Relaxed point defects in Cu2SiS3 (Cc)

Each is one defect in a periodic cell, named by the atoms that it adds and removes. Nearby atoms may have rearranged, and its site needn't be the most stable one. Unless it was free, the lattice is the bulk crystal's, which may come from another functional.

Rh in place of one Si atom (Cu16RhS24Si7, charge -1, atomic moments summing to 1.7 μB), relaxed in r2SCAN:
48
Lattice="-5.1343 5.5517 5.9666 -5.1343 -5.5517 5.9666 7.4823 5.5517 5.9733" pbc="T T T"
Cu -1.027 -0.967 3.03
Cu -1.011 2.757 3.011
S -2.079 0.914 3.72
S 1.193 2.659 3.704
Rh -5.025 -0.87 6.007
Cu -2.02 0.839 6.028
Cu -5.124 2.725 5.97
Cu 1.158 2.729 5.969
Si -1.906 4.596 6.068
Si 4.439 4.626 6.092
S 3.353 2.914 6.628
S 0.119 4.625 6.631
S -2.932 2.861 6.665
S 6.44 4.611 6.708
S -2.932 -1.02 6.788
S 0.2 0.833 6.824
Cu -2.951 2.805 8.939
Cu 3.399 2.835 8.889
Cu 0.198 4.612 8.9
Cu -2.924 -0.948 9.007
Si -6.07 0.997 9.036
Si 3.393 6.453 9.024
Si 0.305 0.96 9.075
Si -2.875 6.499 9.077
S -4.038 0.942 9.642
S -0.754 2.681 9.642
S 2.353 4.701 9.61
S 2.322 0.96 9.656
S -0.855 6.475 9.66
S 2.388 8.204 9.664
S -7.116 -0.843 9.813
S -0.775 -0.841 9.814
S -7.114 2.68 9.756
S -3.953 4.697 9.812
Cu -3.937 0.95 11.916
Cu -0.675 2.749 11.935
Cu 2.272 0.983 11.957
Cu -7.041 2.741 12.02
Cu -0.805 6.525 11.972
Si -3.828 4.597 12.06
S -1.81 4.611 12.638
S -1.763 0.892 12.722
S 1.395 2.847 12.749
S -4.864 2.874 12.662
S -8.114 0.832 12.8
S 1.276 6.5 12.876
Cu -4.922 2.804 14.941
Cu -1.8 4.592 14.937

Rh in place of one Si atom (Cu16RhS24Si7, charge +1), relaxed in r2SCAN:
48
Lattice="-5.1343 5.5517 5.9666 -5.1343 -5.5517 5.9666 7.4823 5.5517 5.9733" pbc="T T T"
Cu -1.028 -1.008 3.032
Cu -0.961 2.702 2.969
S -2.059 0.891 3.696
S 1.206 2.683 3.673
Cu 1.171 2.758 5.93
Rh -4.997 -0.902 5.981
Cu -1.993 0.889 5.995
Cu -5.152 2.691 5.986
Si -1.915 4.589 6.086
Si 4.441 4.616 6.087
S 3.354 2.889 6.642
S 0.123 4.626 6.64
S -2.952 2.862 6.685
S 6.44 4.603 6.711
S -2.931 -0.966 6.751
S 0.208 0.855 6.814
Cu 3.359 2.832 8.888
Cu 0.195 4.604 8.89
Cu -2.915 -0.933 8.96
Cu -2.953 2.805 8.953
Si 3.396 6.46 9.025
Si -6.057 0.924 9.061
Si 0.294 0.958 9.073
Si -2.869 6.485 9.072
S -4.019 0.927 9.65
S 2.333 4.673 9.634
S 2.311 0.95 9.664
S -7.124 2.636 9.708
S -0.764 2.685 9.656
S -0.849 6.471 9.669
S 2.383 8.19 9.675
S -7.116 -0.888 9.825
S -0.772 -0.856 9.804
S -3.961 4.699 9.812
Cu -3.96 0.956 11.919
Cu -0.716 2.734 11.931
Cu 2.256 0.998 11.95
Cu -7.043 2.795 11.981
Cu -0.78 6.534 11.97
Si -3.832 4.609 12.056
S -1.782 0.871 12.738
S -4.884 2.883 12.653
S 1.364 2.884 12.717
S -1.816 4.612 12.655
S -8.114 0.847 12.797
S 1.309 6.394 12.855
Cu -4.918 2.786 14.923
Cu -1.802 4.587 14.953

Rh in place of one Si atom (Cu16RhS24Si7, charge -3), loosely relaxed in r2SCAN:
48
Lattice="-5.1343 5.5517 5.9666 -5.1343 -5.5517 5.9666 7.4823 5.5517 5.9733" pbc="T T T"
Cu -1.086 -0.924 3.065
S 1.163 2.657 3.646
S -2.073 0.977 3.793
Cu 1.202 2.792 5.915
Cu -5.124 2.91 6.008
Si 4.383 4.724 6.044
Cu -1.95 -2.688 6.078
Cu -1.829 0.922 6.085
Si -1.902 4.639 6.086
S 3.415 2.885 6.48
S 0.125 4.645 6.631
S -2.99 -0.859 6.719
S -2.918 2.909 6.689
S 6.384 4.712 6.736
S 0.3 0.871 6.805
Cu 3.478 2.598 8.719
Cu -6.245 -2.731 8.885
Cu -2.93 -0.945 8.948
Cu 0.227 4.59 8.937
Si 0.322 0.928 9.042
Cu -2.96 2.811 8.962
Cu 0.229 8.308 8.955
Si -6.058 1.026 9.076
Si -2.881 6.513 9.058
S 2.427 4.487 9.346
S -4.032 0.943 9.648
S -0.746 2.643 9.583
S -0.856 6.446 9.637
S -0.761 -0.866 9.727
S 2.328 0.88 9.66
S 2.364 8.222 9.692
S -7.111 -0.813 9.833
S -7.134 2.694 9.775
S -3.959 4.711 9.806
Si 3.297 6.337 10.068
Rh 2.419 4.969 11.657
Cu -3.911 0.949 11.903
Cu -0.667 2.654 11.872
Cu 2.249 1.077 11.962
Cu -0.707 6.468 11.978
Si -3.798 4.596 12.054
S -1.786 0.858 12.632
S -4.872 2.893 12.637
S -1.777 4.554 12.594
S 1.383 2.978 12.669
S -8.126 0.879 12.793
S 1.35 6.58 12.936
Cu -1.754 4.536 14.898

Rh in place of one Si atom (Cu16RhS24Si7, charge -2, atomic moments summing to 0.9 μB), relaxed in r2SCAN:
48
Lattice="-5.1343 5.5517 5.9666 -5.1343 -5.5517 5.9666 7.4823 5.5517 5.9733" pbc="T T T"
Cu -1.084 -0.935 3.053
S 1.175 2.683 3.628
S -2.073 0.961 3.794
Cu 1.216 2.802 5.894
Cu -1.937 -2.675 6.043
Cu -5.14 2.906 6.013
Cu -1.82 0.961 6.083
Si -1.91 4.637 6.062
Si 4.38 4.739 6.054
S 3.406 2.899 6.524
S 0.122 4.658 6.59
S -2.949 -0.842 6.715
S -2.929 2.913 6.686
S 6.383 4.72 6.733
S 0.319 0.885 6.799
Cu 3.433 2.691 8.771
Cu -6.193 -2.774 8.883
Cu -2.924 -0.921 8.94
Cu 0.164 4.593 8.862
Cu 0.234 8.313 8.945
Si 0.32 0.936 9.042
Si -6.063 0.999 9.025
Cu -2.956 2.821 8.959
Si -2.879 6.516 9.046
S 2.343 4.552 9.387
S -4.039 0.948 9.622
S -0.748 2.655 9.59
S -0.859 6.458 9.637
S -0.754 -0.868 9.733
S 2.328 0.9 9.656
S -7.128 2.678 9.742
S 2.364 8.211 9.71
S -7.105 -0.831 9.804
S -3.965 4.721 9.797
Si 3.306 6.341 10.103
Rh 2.483 4.885 11.7
Cu -3.897 0.963 11.884
Cu 2.287 1.064 11.95
Cu -0.657 2.666 11.879
Si -3.789 4.603 12.046
Cu -0.737 6.487 11.973
S -4.868 2.894 12.624
S -1.77 4.561 12.606
S -1.784 0.872 12.658
S 1.404 2.961 12.662
S -8.109 0.89 12.775
S 1.349 6.541 12.866
Cu -1.76 4.541 14.909

Rh in place of one Si atom (Cu16RhS24Si7, atomic moments summing to 0.8 μB), relaxed in r2SCAN:
48
Lattice="-5.1343 5.5517 5.9666 -5.1343 -5.5517 5.9666 7.4823 5.5517 5.9733" pbc="T T T"
Cu -1.019 -0.997 3.02
Cu -0.968 2.725 2.967
S -2.052 0.904 3.695
S 1.209 2.68 3.67
Cu 1.148 2.752 5.93
Rh -5.024 -0.865 5.986
Cu -2.008 0.869 5.999
Cu -5.134 2.702 5.977
Si -1.909 4.593 6.084
Si 4.433 4.612 6.084
S 3.343 2.894 6.614
S -2.946 -0.98 6.747
S -2.943 2.862 6.68
S 0.121 4.627 6.65
S 6.435 4.605 6.701
S 0.204 0.847 6.81
Cu 3.394 2.78 8.857
Cu 0.22 4.599 8.917
Cu -2.919 -0.925 8.961
Cu -2.955 2.804 8.951
Si 3.4 6.435 9.032
Si -6.069 0.971 9.062
Si 0.299 0.954 9.066
Si -2.862 6.493 9.069
S -0.76 2.677 9.646
S 2.38 4.635 9.631
S -4.033 0.938 9.656
S 2.316 0.93 9.656
S -7.125 2.665 9.743
S -0.844 6.469 9.663
S 2.388 8.177 9.672
S -7.111 -0.865 9.826
S -0.779 -0.848 9.802
S -3.955 4.703 9.81
Cu -3.953 0.954 11.928
Cu 2.246 0.996 11.948
Cu -0.708 2.721 11.927
Cu -7.052 2.78 11.999
Cu -0.801 6.513 11.973
Si -3.833 4.599 12.057
S -1.817 4.597 12.645
S -1.779 0.871 12.741
S -4.884 2.881 12.66
S 1.371 2.882 12.709
S -8.116 0.842 12.798
S 1.277 6.466 12.898
Cu -4.916 2.796 14.935
Cu -1.799 4.568 14.943

Ti in place of one Si atom (Cu16S24Si7Ti), loosely relaxed in r2SCAN:
48
Lattice="-5.1343 5.5517 5.9666 -5.1343 -5.5517 5.9666 7.4823 5.5517 5.9733" pbc="T T T"
Cu -0.992 -0.954 3.019
S -2.033 0.945 3.679
S 1.211 2.674 3.688
Ti -5.007 -0.893 5.994
Cu -1.984 0.951 5.973
Cu 1.178 2.739 5.955
Si -1.887 4.615 6.076
Si 4.444 4.623 6.085
S 3.365 2.913 6.649
S 0.138 4.631 6.628
S -2.936 2.9 6.673
S 6.45 4.603 6.699
S -2.898 -0.93 6.764
S 0.208 0.858 6.815
Cu -6.106 -2.741 8.946
Cu -2.948 2.826 8.939
Cu 3.38 2.825 8.912
Cu 0.162 4.621 8.891
Cu -2.94 -0.93 9.021
Si 3.445 6.513 8.993
Si -6.046 1.006 9.109
Si 0.304 0.965 9.061
Si -2.862 6.505 9.077
S -0.76 2.685 9.625
S 2.351 4.74 9.589
S -4.011 0.964 9.66
S 2.32 0.954 9.653
S -7.108 2.705 9.74
S -0.843 6.501 9.657
S 2.399 8.216 9.655
S -7.106 -0.827 9.807
S -0.767 -0.831 9.81
S -3.945 4.714 9.812
Cu 2.336 0.941 11.944
Cu -3.946 0.973 11.938
Cu -0.76 2.761 11.894
Cu 2.351 8.265 11.935
Cu -7.061 2.748 12.011
Cu -0.81 6.532 11.953
Si -3.836 4.615 12.06
S -1.819 4.627 12.642
S -1.767 0.89 12.723
S 1.362 2.84 12.674
S -4.877 2.899 12.661
S -8.096 0.854 12.798
S 1.288 6.488 12.908
Cu -4.914 2.826 14.925
Cu -1.791 4.601 14.936

Ti in place of one Si atom (Cu16S24Si7Ti, charge -2), loosely relaxed in r2SCAN:
48
Lattice="-5.1343 5.5517 5.9666 -5.1343 -5.5517 5.9666 7.4823 5.5517 5.9733" pbc="T T T"
Cu -1.039 -0.916 3.037
S -2.031 1.017 3.632
S 1.182 2.65 3.68
Cu -2.081 0.892 5.914
Ti -4.829 -0.718 6.007
Cu 1.182 2.743 5.962
Si -1.891 4.619 6.063
Si 4.38 4.733 6.075
S 3.382 2.922 6.585
S 0.129 4.643 6.604
S -2.937 2.912 6.671
S 6.403 4.685 6.711
S -2.742 -1.041 6.822
S 0.229 0.839 6.796
Cu -6.131 -2.673 8.841
Cu 3.408 2.764 8.841
Cu -2.955 2.816 8.941
Cu 0.176 4.592 8.88
Si 0.3 0.94 9.031
Cu -2.932 -0.956 9.052
Si -6.079 1.019 9.062
Si -2.879 6.501 9.055
S -4.041 0.946 9.598
S 2.312 0.935 9.634
S -0.761 2.659 9.583
S 2.35 4.617 9.579
S -0.856 6.47 9.615
S 2.364 8.256 9.63
S -7.112 2.716 9.736
S -0.743 -0.855 9.769
S -7.12 -0.807 9.793
S -3.955 4.706 9.796
Si 3.372 6.457 10.165
Cu -3.867 0.912 11.854
Cu 2.269 1.025 11.93
Cu -0.751 2.683 11.872
Cu -0.833 6.524 11.918
Cu 2.321 8.401 11.913
Cu -6.973 2.649 11.987
Si -3.815 4.594 12.049
S -4.799 2.845 12.633
S 1.365 2.974 12.583
S -1.795 4.597 12.593
S -1.782 0.858 12.677
S -8.124 0.846 12.779
S 1.261 6.568 12.893
Cu -4.926 2.792 14.915
Cu -1.772 4.594 14.897

Ti in place of one Si atom (Cu16S24Si7Ti, charge -4), loosely relaxed in r2SCAN:
48
Lattice="-5.1343 5.5517 5.9666 -5.1343 -5.5517 5.9666 7.4823 5.5517 5.9733" pbc="T T T"
Cu -0.954 -0.847 3.056
S -2.004 1.044 3.65
S 1.319 2.493 3.666
Cu 1.102 2.766 5.904
Ti -4.823 -0.754 5.971
Cu -2.14 0.977 5.957
Si -2.014 4.762 5.992
Si 4.33 4.751 6.078
S 3.312 2.964 6.596
S 0.008 4.643 6.641
S -2.989 3.009 6.699
S 6.345 4.745 6.715
S -2.741 -1.033 6.796
S 0.156 0.84 6.796
Cu -5.909 -2.758 8.788
Cu 3.465 2.712 8.835
Cu 0.232 4.659 8.929
Si -2.619 6.24 8.945
Cu -2.955 -1.073 9.036
Si -6.017 0.982 9.046
Si 0.243 0.955 9.001
Cu -2.989 2.831 8.992
Cu 0.223 8.307 9.102
S -3.993 0.899 9.627
S 2.255 0.926 9.557
S -7.018 2.742 9.595
S -0.767 2.697 9.57
S 2.44 4.6 9.552
S -6.999 -0.897 9.685
S 2.411 8.279 9.691
S -0.764 -0.853 9.781
S -0.68 6.451 9.935
S -3.985 4.643 9.992
Si 3.405 6.467 10.194
Cu 2.108 1.066 11.842
Cu -3.945 0.875 11.895
Cu -6.892 2.731 11.867
Cu -0.841 2.718 11.858
Cu 2.29 8.477 11.973
S -8.257 0.975 12.081
Si -3.917 4.523 12.119
Cu -0.823 6.544 12.172
S 1.283 3.013 12.55
S -1.831 0.879 12.672
S -1.881 4.594 12.661
S -4.859 2.769 12.797
S 1.339 6.564 12.889
Cu -1.689 4.599 14.941

Ti in place of one Si atom (Cu16S24Si7Ti, charge -3, atomic moments summing to 0.8 μB), loosely relaxed in r2SCAN:
48
Lattice="-5.1343 5.5517 5.9666 -5.1343 -5.5517 5.9666 7.4823 5.5517 5.9733" pbc="T T T"
Cu -1.037 -0.914 3.032
S -2.017 1.02 3.622
S 1.184 2.664 3.677
Cu -2.056 0.961 5.902
Ti -4.851 -0.709 5.987
Cu 1.197 2.748 5.956
Si -1.897 4.63 6.057
Si 4.394 4.729 6.07
S 3.394 2.923 6.583
S 0.123 4.64 6.586
S -2.935 2.93 6.684
S 6.41 4.665 6.708
S -2.695 -0.949 6.846
S 0.273 0.845 6.807
Cu -6.146 -2.655 8.836
Cu 0.148 4.586 8.849
Cu 3.413 2.796 8.855
Si 0.319 0.938 9.033
Cu -2.968 2.819 8.958
Cu -2.921 -0.938 9.061
Si -6.096 1.039 9.063
Si -2.879 6.516 9.054
S 2.296 4.631 9.52
S 2.332 0.938 9.63
S -4.057 0.954 9.61
S -0.764 2.646 9.576
S -0.858 6.465 9.609
S 2.383 8.238 9.606
S -0.723 -0.862 9.771
S -7.128 -0.801 9.797
S -7.115 2.734 9.766
S -3.95 4.718 9.802
Si 3.383 6.418 10.194
Cu -3.863 0.908 11.861
Cu 2.285 0.997 11.923
Cu -0.744 2.682 11.869
Cu -0.81 6.527 11.913
Cu 2.349 8.397 11.885
Cu -6.999 2.705 12.025
Si -3.795 4.599 12.056
S -4.791 2.854 12.624
S 1.371 2.912 12.585
S -1.774 4.598 12.587
S -1.772 0.853 12.666
S -8.119 0.864 12.776
S 1.27 6.598 12.904
Cu -4.913 2.781 14.911
Cu -1.773 4.589 14.892

Ti in place of one Si atom (Cu16S24Si7Ti, charge -1, atomic moments summing to 0.8 μB), relaxed in r2SCAN:
48
Lattice="-5.1343 5.5517 5.9666 -5.1343 -5.5517 5.9666 7.4823 5.5517 5.9733" pbc="T T T"
Cu -0.999 -0.949 3.021
S -2.047 0.937 3.695
S 1.205 2.66 3.701
Cu -5.143 -4.592 5.982
Cu -1.975 0.949 5.981
Cu -5.13 2.7 5.975
Cu 1.181 2.734 5.97
Ti -4.951 -0.976 6.092
Si -1.889 4.604 6.081
Si 4.462 4.613 6.097
S 3.378 2.903 6.631
S -2.938 2.884 6.67
S 0.131 4.614 6.655
S 6.47 4.601 6.702
S -2.791 -0.951 6.791
S 0.231 0.846 6.83
Cu -2.952 2.812 8.94
Cu 3.415 2.816 8.895
Cu 0.211 4.603 8.931
Cu -6.132 -2.732 8.973
Cu -2.936 -0.951 9.03
Si 3.424 6.472 9.025
Si -6.05 1.004 9.065
Si 0.317 0.961 9.076
Si -2.856 6.503 9.084
S -0.758 2.674 9.636
S 2.391 4.704 9.646
S -4.018 0.947 9.655
S 2.336 0.959 9.66
S -7.09 2.696 9.748
S -0.833 6.484 9.654
S 2.4 8.204 9.668
S -7.103 -0.826 9.824
S -0.76 -0.834 9.825
S -3.937 4.706 9.819
Cu -3.941 0.928 11.929
Cu -0.805 2.73 11.913
Cu -7.033 2.708 12.008
Cu -0.805 6.514 11.951
Si -3.823 4.601 12.07
S -1.809 4.619 12.646
S -1.776 0.849 12.744
S 1.291 2.791 12.715
S -4.84 2.869 12.663
S -8.091 0.844 12.805
S 1.295 6.45 12.886
Cu -4.913 2.823 14.934
Cu -1.793 4.593 14.945
